Relaxed surfaces of SnAu2Ag3 (R32)

Miller indices refer to the conventional cell with roughly a = 5.1 Å, c = 14.5 Å. A slab's termination, or an adsorbate's site, needn't be the most stable one. Unless it was free, the lattice is the bulk crystal's, which may come from another functional.

A (11-20) slab (15 Ag, 10 Au and 5 Sn atoms), relaxed in r2SCAN with the first 12 atoms held:
30
Lattice="5.6531 0 0 0.9968 7.5688 0 0 0 25.5238" pbc="T T F"
Ag 2.054 1.256 10.617
Ag 0.498 3.784 10.628
Ag 4.596 6.313 10.617
Sn 0 0 12.331
Au 4.102 2.524 12.331
Au 2.548 5.045 12.331
Ag 2.827 0 13.193
Ag 1.271 2.529 13.182
Ag 5.379 5.04 13.182
Au 4.876 1.261 14.896
Sn 3.325 3.784 14.896
Au 1.774 6.308 14.896
Sn 0 0 7.241
Au 4.077 2.58 7.397
Au 2.573 4.989 7.397
Ag 2.827 0 7.999
Ag 1.255 2.503 7.972
Ag 5.395 5.066 7.972
Au 4.888 1.22 9.806
Au 1.762 6.349 9.806
Sn 3.325 3.784 9.865
Ag 2.052 1.261 15.661
Ag 0.498 3.784 15.705
Ag 4.598 6.308 15.661
Sn 0 0 17.535
Au 4.109 2.538 17.609
Au 2.541 5.03 17.609
Ag 2.827 0 18.104
Ag 1.305 2.542 18.129
Ag 5.345 5.026 18.129

A (10-11) slab (24 Ag, 16 Au and 8 Sn atoms), relaxed in r2SCAN with the first 26 atoms held:
48
Lattice="5.6531 0 0 -0.9968 9.1438 0 0 0 31.3872" pbc="T T F"
Sn 2.328 1.693 11.447
Sn 4.656 6.265 11.447
Ag 1.057 4.264 12.161
Ag 3.385 8.836 12.161
Au 3.879 3.782 12.863
Au 0.554 8.354 12.863
Ag 0.274 1.771 13.57
Ag 2.602 6.343 13.57
Au 3.105 1.297 14.278
Au -0.219 5.869 14.278
Ag 1.83 3.87 14.979
Ag 4.158 8.442 14.979
Sn 4.656 3.386 15.694
Sn 1.331 7.958 15.694
Ag 1.057 1.385 16.408
Ag 3.385 5.957 16.408
Au 3.879 0.903 17.11
Au 0.554 5.475 17.11
Ag 2.602 3.464 17.817
Ag -0.723 8.036 17.817
Au -0.219 2.99 18.524
Au 2.109 7.562 18.524
Ag 1.83 0.992 19.226
Ag 4.158 5.564 19.226
Sn 4.656 0.508 19.94
Sn 1.331 5.079 19.94
Sn 0.344 0.143 7.376
Ag 4.336 2.501 8.011
Ag 1.164 7.038 8.072
Au 3.992 6.998 8.533
Au 1.52 2.241 8.681
Au 2.731 4.649 8.793
Ag 3.532 0.145 9.262
Ag -0.027 4.675 9.263
Au -0.182 8.822 10.14
Ag 5.099 2.225 10.763
Ag 1.892 6.671 10.76
Ag 3.397 3.072 20.637
Ag -0.011 7.643 20.605
Au 0.617 2.653 21.264
Ag 2.831 0.481 22.131
Ag 4.997 5.054 22.117
Au 3.396 7.225 22.581
Au 2.194 4.794 22.725
Au 0.099 0.367 22.839
Ag 0.708 7.217 23.255
Ag 4.148 2.68 23.421
Sn 1.365 2.519 24.015

A (0001) slab (9 Ag, 6 Au and 3 Sn atoms), relaxed in r2SCAN with the first 6 atoms held:
18
Lattice="5.1305 0 0 -2.5653 4.4432 0 0 0 26.4388" pbc="T T F"
Sn 0 0 12.016
Au 2.565 1.481 12.018
Au 0 2.962 12.015
Ag 3.417 0.007 14.424
Ag 0.863 1.481 14.424
Ag 3.417 2.955 14.424
Sn 2.565 1.481 7.065
Au 0 2.962 7.238
Au 0 0 7.266
Ag 3.396 0.021 9.609
Ag 0.886 1.492 9.609
Ag 3.414 2.93 9.609
Au 0 0 16.83
Au 2.565 1.481 16.813
Sn 0 2.962 16.848
Ag 3.421 0.012 19.28
Ag 0.865 1.475 19.28
Ag 3.41 2.956 19.28

A (01-12) slab (12 Ag, 8 Au and 4 Sn atoms), relaxed in r2SCAN:
24
Lattice="5.1305 0 0 0 5.6531 0 0 0 28.2745" pbc="T T F"
Sn 3.985 3.611 7.43
Au 1.443 4.413 7.374
Ag 0.877 1.558 7.55
Ag 3.337 0.65 8.436
Ag 0.548 5.403 9.804
Au 4.76 2.657 9.88
Au 2.2 1.845 10.891
Ag 3.061 4.641 10.914
Sn 4.835 1.014 12.283
Ag 0.593 3.848 12.293
Au 2.265 0.239 13.489
Ag 3.132 3.063 13.453
Ag 0.567 2.256 14.821
Au 4.831 5.08 14.785
Ag 3.158 1.47 15.982
Sn 2.269 4.305 15.992
Ag 0.496 0.678 17.361
Au 4.765 3.474 17.383
Au 2.195 2.662 18.394
Ag 3.113 5.568 18.47
Ag 0.772 4.669 19.839
Ag 3.443 3.76 20.725
Sn 1.42 1.708 20.845
Au 4.008 0.905 20.9
